Relaxed structures: Im-3m K(110) on Fm-3m TaN(100)

5 cells of K(110) on 10 of TaN(100), with [1-1-3] along [010]; the film is strained by +0.1% and −3.2% in the plane and +0.1% along its normal. The learned potential PET-MAD placed the film on the substrate, for up to three pairs of terminations. DFT then relaxed up to 6 Å on each side of the interface, with the rest of the substrate held and the rest of the film rigid, and the same atoms of each slab alone.

The interface (20 K, 60 N and 60 Ta atoms), relaxed in r2SCAN+rVV10:
140
Lattice="-6.2063 6.2063 0 -9.3095 -6.2063 0 0 0 40.32" pbc="T T F"
N -9.587 -3.204 7.388
N -6.484 -3.204 7.388
N -12.69 -0.101 7.388
N -9.587 -0.101 7.388
N -6.484 -0.101 7.388
N -3.381 -0.101 7.388
N -0.277 -0.101 7.388
N -9.587 3.003 7.388
N -6.484 3.003 7.388
N -3.381 3.003 7.388
Ta -8.037 -4.759 7.749
Ta -11.14 -1.655 7.749
Ta -8.037 -1.655 7.749
Ta -4.934 -1.656 7.749
Ta -11.14 1.448 7.749
Ta -8.037 1.448 7.749
Ta -4.934 1.448 7.749
Ta -1.831 1.448 7.749
Ta -8.037 4.551 7.749
Ta -4.934 4.551 7.749
Ta -9.547 -3.182 9.674
Ta -6.444 -3.182 9.674
Ta -12.65 -0.079 9.674
Ta -9.547 -0.079 9.674
Ta -6.444 -0.078 9.674
Ta -3.341 -0.078 9.674
Ta -0.238 -0.079 9.674
Ta -9.547 3.025 9.674
Ta -6.444 3.025 9.674
Ta -3.341 3.025 9.674
N -7.995 -4.73 9.926
N -11.098 -1.627 9.926
N -7.995 -1.627 9.926
N -4.892 -1.627 9.926
N -11.098 1.476 9.926
N -7.995 1.476 9.926
N -4.892 1.476 9.926
N -1.789 1.476 9.926
N -7.995 4.58 9.926
N -4.892 4.58 9.926
N -9.61 -3.196 11.929
N -6.507 -3.196 11.929
N -12.714 -0.093 11.929
N -9.61 -0.093 11.929
N -6.507 -0.093 11.929
N -3.404 -0.093 11.929
N -0.301 -0.093 11.929
N -9.61 3.011 11.929
N -6.507 3.011 11.929
N -3.404 3.011 11.929
Ta -8.05 -4.745 12.14
Ta -11.154 -1.641 12.14
Ta -8.05 -1.641 12.14
Ta -4.947 -1.641 12.14
Ta -11.154 1.462 12.14
Ta -8.05 1.462 12.14
Ta -4.947 1.462 12.14
Ta -1.844 1.462 12.14
Ta -8.05 4.565 12.14
Ta -4.947 4.565 12.14
Ta -9.283 -3.375 14.106
Ta -6.186 -3.371 14.105
Ta -12.382 -0.266 14.106
Ta -9.288 -0.261 14.107
Ta -6.183 -0.275 14.104
Ta -3.084 -0.272 14.106
Ta -9.287 2.831 14.104
Ta -6.181 2.841 14.104
Ta -3.079 2.836 14.104
Ta -6.18 5.94 14.1
N -7.748 -4.919 14.403
N -10.854 -1.817 14.405
N -7.754 -1.814 14.398
N -4.646 -1.819 14.409
N -10.853 1.297 14.409
N -7.746 1.289 14.395
N -4.653 1.291 14.401
N -1.545 1.287 14.4
N -7.752 4.398 14.399
N -4.642 4.398 14.395
N -9.35 -3.34 16.39
N -6.263 -3.321 16.4
N -12.458 -0.227 16.4
N -9.366 -0.218 16.379
N -6.252 -0.232 16.38
N -3.16 -0.21 16.395
N -9.345 2.889 16.395
N -6.276 2.893 16.386
N -3.162 2.874 16.376
N -6.262 5.987 16.384
Ta -7.815 -4.894 16.609
Ta -10.902 -1.79 16.597
Ta -7.805 -1.782 16.597
Ta -4.695 -1.779 16.613
Ta -10.914 1.336 16.609
Ta -7.803 1.328 16.592
Ta -4.711 1.323 16.602
Ta -1.601 1.317 16.602
Ta -7.819 4.445 16.612
Ta -4.723 4.427 16.593
Ta -9.297 -3.357 18.539
Ta -6.166 -3.44 18.544
Ta -12.367 -0.325 18.541
Ta -9.249 -0.315 18.507
Ta -6.198 -0.293 18.518
Ta -9.317 2.752 18.54
Ta -6.131 2.768 18.526
Ta -3.036 2.843 18.503
Ta -6.184 5.898 18.529
Ta -3.095 -0.308 18.551
N -7.755 -4.955 18.926
N -7.734 1.261 18.937
N -1.537 1.266 18.941
N -7.743 4.33 18.903
N -4.635 4.355 18.928
N -4.656 -1.858 18.957
N -10.825 -1.823 19.002
N -7.716 -1.849 18.957
N -10.838 1.215 18.977
N -4.608 1.265 18.963
K -8.27 -5.064 21.718
K -5.732 -1.681 21.727
K -10.39 -0.22 21.74
K -3.538 1.921 21.733
K -7.665 3.742 21.693
K -9.318 -2.742 25.442
K -13.644 -1.506 25.391
K -6.847 0.978 25.356
K -2.474 -0.26 25.502
K -11.164 2.232 25.494
K -8.359 -5.21 29.197
K -5.876 -1.486 29.197
K -10.221 -0.245 29.197
K -3.394 2.238 29.197
K -7.738 3.479 29.197
K -9.289 -2.729 32.943
K -13.633 -1.487 32.943
K -2.462 -0.246 32.943
K -6.806 0.995 32.943
K -11.15 2.236 32.943

The slab of Fm-3m TaN(100) alone (60 N and 60 Ta atoms), relaxed in r2SCAN+rVV10:
120
Lattice="-6.2063 6.2063 0 -9.3095 -6.2063 0 0 0 25.6" pbc="T T F"
N -9.587 -3.204 7.038
N -6.484 -3.204 7.038
N -12.69 -0.101 7.038
N -9.587 -0.101 7.038
N -6.484 -0.101 7.038
N -3.381 -0.101 7.038
N -0.277 -0.101 7.038
N -9.587 3.003 7.038
N -6.484 3.003 7.038
N -3.381 3.003 7.038
Ta -8.037 -4.759 7.399
Ta -11.14 -1.655 7.399
Ta -8.037 -1.655 7.399
Ta -4.934 -1.656 7.399
Ta -11.14 1.448 7.399
Ta -8.037 1.448 7.399
Ta -4.934 1.448 7.399
Ta -1.831 1.448 7.399
Ta -8.037 4.551 7.399
Ta -4.934 4.551 7.399
Ta -9.547 -3.182 9.324
Ta -6.444 -3.182 9.324
Ta -12.65 -0.079 9.324
Ta -9.547 -0.079 9.324
Ta -6.444 -0.078 9.324
Ta -3.341 -0.078 9.324
Ta -0.238 -0.079 9.324
Ta -9.547 3.025 9.324
Ta -6.444 3.025 9.324
Ta -3.341 3.025 9.324
N -7.995 -4.73 9.575
N -11.098 -1.627 9.575
N -7.995 -1.627 9.575
N -4.892 -1.627 9.575
N -11.098 1.476 9.575
N -7.995 1.476 9.575
N -4.892 1.476 9.575
N -1.789 1.476 9.575
N -7.995 4.58 9.575
N -4.892 4.58 9.575
N -9.61 -3.196 11.579
N -6.507 -3.196 11.579
N -12.714 -0.093 11.579
N -9.61 -0.093 11.579
N -6.507 -0.093 11.579
N -3.404 -0.093 11.579
N -0.301 -0.093 11.579
N -9.61 3.011 11.579
N -6.507 3.011 11.579
N -3.404 3.011 11.579
Ta -8.05 -4.745 11.79
Ta -11.154 -1.641 11.79
Ta -8.05 -1.641 11.79
Ta -4.947 -1.641 11.79
Ta -11.154 1.462 11.79
Ta -8.05 1.462 11.79
Ta -4.947 1.462 11.79
Ta -1.844 1.462 11.79
Ta -8.05 4.565 11.79
Ta -4.947 4.565 11.79
Ta -9.26 -3.33 13.752
Ta -6.155 -3.333 13.751
Ta -12.363 -0.227 13.752
Ta -9.258 -0.23 13.751
Ta -6.159 -0.23 13.753
Ta -3.052 -0.23 13.752
Ta -9.262 2.874 13.753
Ta -6.155 2.873 13.752
Ta -3.056 2.873 13.752
Ta -6.16 5.976 13.752
N -7.725 -4.876 14.039
N -10.828 -1.773 14.04
N -7.722 -1.775 14.043
N -4.619 -1.774 14.042
N -10.825 1.328 14.043
N -7.722 1.33 14.041
N -4.619 1.328 14.042
N -1.515 1.329 14.04
N -7.723 4.431 14.042
N -4.618 4.432 14.04
N -9.353 -3.28 16.024
N -6.238 -3.285 16.023
N -12.456 -0.176 16.024
N -9.341 -0.182 16.023
N -6.245 -0.176 16.027
N -3.135 -0.184 16.025
N -9.349 2.927 16.027
N -6.239 2.919 16.025
N -3.135 2.926 16.025
N -6.238 6.029 16.025
Ta -7.799 -4.835 16.243
Ta -10.902 -1.731 16.243
Ta -7.797 -1.746 16.245
Ta -4.698 -1.735 16.244
Ta -10.9 1.358 16.245
Ta -7.802 1.368 16.244
Ta -4.687 1.362 16.245
Ta -1.592 1.364 16.244
Ta -7.79 4.466 16.245
Ta -4.695 4.467 16.244
Ta -9.246 -3.395 18.164
Ta -6.141 -3.39 18.164
Ta -12.349 -0.292 18.164
Ta -9.244 -0.288 18.164
Ta -6.142 -0.293 18.165
Ta -3.043 -0.293 18.165
Ta -9.245 2.81 18.165
Ta -6.146 2.811 18.165
Ta -3.047 2.807 18.164
Ta -6.15 5.91 18.164
N -7.709 -4.938 18.557
N -10.812 -1.835 18.558
N -7.707 -1.832 18.567
N -4.602 -1.835 18.564
N -10.811 1.271 18.567
N -7.706 1.268 18.563
N -4.607 1.268 18.569
N -1.502 1.27 18.562
N -7.71 4.371 18.569
N -4.605 4.373 18.563

The strained slab of Im-3m K(110) alone (20 K atoms), relaxed in r2SCAN+rVV10:
20
Lattice="-6.2063 6.2063 0 -9.3095 -6.2063 0 0 0 25.6" pbc="T T F"
K -8.931 -5.092 7.202
K -6.461 -1.368 7.202
K -10.801 -0.123 7.18
K -3.989 2.363 7.215
K -8.329 3.625 7.218
K -9.496 -2.449 10.942
K -7.019 1.275 10.948
K -11.367 2.507 10.941
K -13.854 -1.205 10.96
K -2.68 0.035 10.965
K -8.575 -4.926 14.674
K -6.092 -1.203 14.674
K -10.437 0.039 14.674
K -3.61 2.521 14.674
K -7.954 3.762 14.674
K -9.505 -2.445 18.42
K -13.849 -1.204 18.42
K -2.678 0.037 18.42
K -7.022 1.279 18.42
K -11.366 2.52 18.42
